Relaxed structures: Fm-3m YH2(111) on Cmcm TiSi2(021)

7 cells of YH2(111) on 3 of TiSi2(021), with [10-1] along [100]; the film is strained by +2.9% and −4.0% in the plane and +0.3% along its normal. The learned potential PET-MAD placed the film on the substrate, for up to three pairs of terminations. DFT then relaxed up to 6 Å on each side of the interface, with the rest of the substrate held and the rest of the film rigid, and the same atoms of each slab alone.

The interface (56 H, 48 Si, 24 Ti and 28 Y atoms), relaxed in r2SCAN+rVV10:
156
Lattice="3.5224 0 0 -1.7612 22.9 0 0 0 38.4" pbc="T T F"
Si -0.002 2.652 7.369
Si 1.759 10.286 7.369
Si -0.002 17.919 7.369
Si 0 6.154 7.727
Si 1.761 13.787 7.727
Si 0 21.421 7.727
Ti 1.76 1.04 8.42
Ti -0.001 8.674 8.42
Ti 1.76 16.307 8.42
Ti 1.76 4.281 8.645
Ti -0.001 11.914 8.645
Ti 1.76 19.547 8.645
Si 1.762 6.868 9.246
Si 0.001 14.501 9.246
Si 1.762 22.134 9.246
Si -0.001 2.443 9.676
Si 1.76 10.077 9.676
Si -0.001 17.71 9.676
Si -0.002 4.677 10.472
Si 1.759 12.31 10.472
Si -0.002 19.944 10.472
Si 1.763 0.109 10.874
Si 0.002 7.742 10.874
Si 1.763 15.376 10.874
Ti 1.76 2.666 11.544
Ti -0.001 10.3 11.544
Ti 1.76 17.933 11.544
Ti 1.761 5.973 11.81
Ti 0 13.607 11.81
Ti 1.761 21.24 11.81
Si 0 0.902 12.43
Si 1.761 8.536 12.43
Si 0 16.169 12.43
Si 0 4.025 12.796
Si 1.761 11.659 12.796
Si 0 19.292 12.796
Si 0 6.251 13.636
Si 1.761 13.884 13.636
Si 0 21.518 13.636
Si 1.761 1.752 13.985
Si 0 9.352 14.002
Si 1.761 17.023 14.097
Ti 1.761 4.343 14.563
Ti 0 11.933 14.654
Ti 1.761 19.607 14.737
Ti 0.001 0.003 14.915
Ti 1.761 7.572 14.89
Ti 0.001 15.235 15.001
Si 0 2.634 15.503
Si 1.762 10.147 15.543
Si 0 17.835 15.72
Si 0 5.582 15.898
Si 1.761 13.283 15.985
Si 0.001 20.993 16.013
Si 0.001 7.785 16.741
Si 1.762 0.325 16.763
Si 1.762 15.497 16.924
Si 1.762 3.474 17.116
Si 0.001 10.914 17.172
Si 1.762 18.761 17.419
Ti 1.761 5.956 17.641
Ti 0.001 1.76 17.841
Ti 1.762 9.085 17.933
Ti 0 13.497 17.868
Ti 1.762 21.451 17.903
Ti 0.001 16.897 18.227
Si 1.762 11.534 18.633
Si 0.001 4.24 18.751
Si 0.001 19.719 18.817
Si 0.001 7.316 19.038
Si 1.762 0.346 19.108
Si 1.762 14.937 19.206
H 0.001 17.296 20.204
H 0.001 4.495 20.584
Y 1.762 18.557 20.911
Y 1.762 5.855 21
H 0.001 11.332 21.02
Y 0 2.113 21.087
Y 0.001 9.255 21.1
Y 1.762 12.474 21.207
Y 0.001 21.585 21.245
Y 0.001 15.441 21.346
H 1.762 8.029 21.378
H 1.762 3.461 21.74
H 1.762 20.532 21.719
H 0.001 19.384 21.907
H 1.762 22.839 21.857
H 0.001 6.682 22.016
H 1.762 10.261 21.996
H 0.001 13.344 22.022
H 1.762 16.658 21.98
H 1.762 1.222 22.261
H 1.762 14.451 22.388
H 0.001 2.41 23.32
H 1.763 5.626 23.328
H 1.763 18.654 23.328
H 0.002 8.969 23.358
H 0.001 21.874 23.427
H 1.763 12.205 23.45
H 0.001 15.535 23.525
Y 1.762 3.494 24.119
Y 0.002 0.211 24.163
Y 0.002 6.757 24.192
Y 1.763 10.077 24.232
Y 0.002 13.344 24.245
Y 1.763 16.608 24.234
Y 0.001 19.765 24.198
H 1.762 1.354 24.904
H 0.001 4.61 24.865
H 1.763 7.915 24.885
H 0.001 11.209 24.905
H 0.001 17.699 24.926
H 1.763 20.966 24.885
H 1.763 14.47 24.964
H 0.002 0.25 26.399
H 1.763 3.521 26.399
H 0.002 6.793 26.399
H 1.763 10.064 26.399
H 0.002 13.336 26.399
H 1.763 16.607 26.399
H 0.002 19.878 26.399
Y 1.763 1.381 27.154
Y 0.001 4.653 27.154
Y 1.763 7.924 27.154
Y 0.001 11.195 27.154
Y 1.763 14.467 27.154
Y 0.001 17.738 27.154
Y 1.763 21.01 27.154
H 0.002 2.512 27.933
H 1.763 5.783 27.933
H 0.002 9.055 27.933
H 1.763 12.326 27.933
H 0.002 15.598 27.933
H 1.763 18.869 27.933
H 0.002 22.14 27.933
H 1.767 1.403 29.44
H 0.006 4.675 29.44
H 1.767 7.946 29.44
H 0.006 11.218 29.44
H 1.767 14.489 29.44
H 0.006 17.761 29.44
H 1.767 21.032 29.44
Y 0.008 2.536 30.127
Y 1.769 5.807 30.127
Y 0.008 9.079 30.127
Y 1.769 12.35 30.127
Y 0.008 15.622 30.127
Y 1.769 18.893 30.127
Y 0.008 22.165 30.127
H 0.008 0.382 31.07
H 1.77 3.653 31.07
H 0.008 6.925 31.07
H 1.77 10.196 31.07
H 0.008 13.468 31.07
H 1.77 16.739 31.07
H 0.008 20.011 31.07

The strained slab of Fm-3m YH2(111) alone (56 H and 28 Y atoms), relaxed in r2SCAN+rVV10:
84
Lattice="3.5224 0 0 -1.7612 22.9 0 0 0 24" pbc="T T F"
H 1.766 1.218 6.634
H 0.005 4.489 6.634
H 1.766 7.761 6.634
H 0.005 11.032 6.634
H 1.766 14.304 6.634
H 0.005 17.575 6.634
H 1.766 20.847 6.634
Y 0.005 2.332 7.594
Y 1.767 5.604 7.594
Y 0.005 8.875 7.594
Y 1.766 12.147 7.594
Y 0.005 15.418 7.594
Y 1.767 18.69 7.594
Y 0.005 21.961 7.594
H 0.005 0.205 8.219
H 1.766 3.476 8.219
H 0.005 6.748 8.219
H 1.766 10.019 8.219
H 0.005 13.29 8.219
H 1.766 16.562 8.219
H 0.005 19.833 8.219
H 0.006 2.381 9.752
H 1.767 5.652 9.752
H 0.006 8.924 9.752
H 1.767 12.195 9.752
H 0.006 15.467 9.752
H 1.767 18.738 9.752
H 0.006 22.009 9.752
Y 0.006 0.249 10.495
Y 1.767 3.521 10.495
Y 0.006 6.792 10.495
Y 1.767 10.064 10.495
Y 0.006 13.335 10.495
Y 1.767 16.607 10.495
Y 0.006 19.878 10.495
H 1.767 1.381 11.273
H 0.006 4.653 11.273
H 1.768 7.924 11.273
H 0.006 11.196 11.273
H 1.767 14.467 11.273
H 0.006 17.738 11.273
H 1.767 21.01 11.273
H 0.006 0.276 12.738
H 1.767 3.547 12.738
H 0.006 6.819 12.738
H 1.767 10.09 12.738
H 0.006 13.361 12.738
H 1.767 16.633 12.738
H 0.006 19.904 12.738
Y 1.767 1.407 13.493
Y 0.005 4.679 13.493
Y 1.767 7.95 13.493
Y 0.005 11.221 13.493
Y 1.767 14.493 13.493
Y 0.006 17.764 13.493
Y 1.767 21.036 13.493
H 0.006 2.538 14.273
H 1.767 5.809 14.273
H 0.006 9.081 14.273
H 1.767 12.352 14.273
H 0.006 15.624 14.273
H 1.767 18.895 14.273
H 0.006 22.166 14.273
H 1.771 1.429 15.779
H 0.01 4.701 15.779
H 1.771 7.972 15.779
H 0.01 11.244 15.779
H 1.771 14.515 15.779
H 0.01 17.787 15.779
H 1.771 21.058 15.779
Y 0.012 2.562 16.466
Y 1.773 5.833 16.466
Y 0.012 9.105 16.466
Y 1.774 12.376 16.466
Y 0.012 15.648 16.466
Y 1.774 18.919 16.466
Y 0.012 22.191 16.466
H 0.013 0.408 17.409
H 1.774 3.679 17.409
H 0.013 6.951 17.409
H 1.774 10.222 17.409
H 0.012 13.494 17.409
H 1.774 16.765 17.409
H 0.013 20.036 17.409
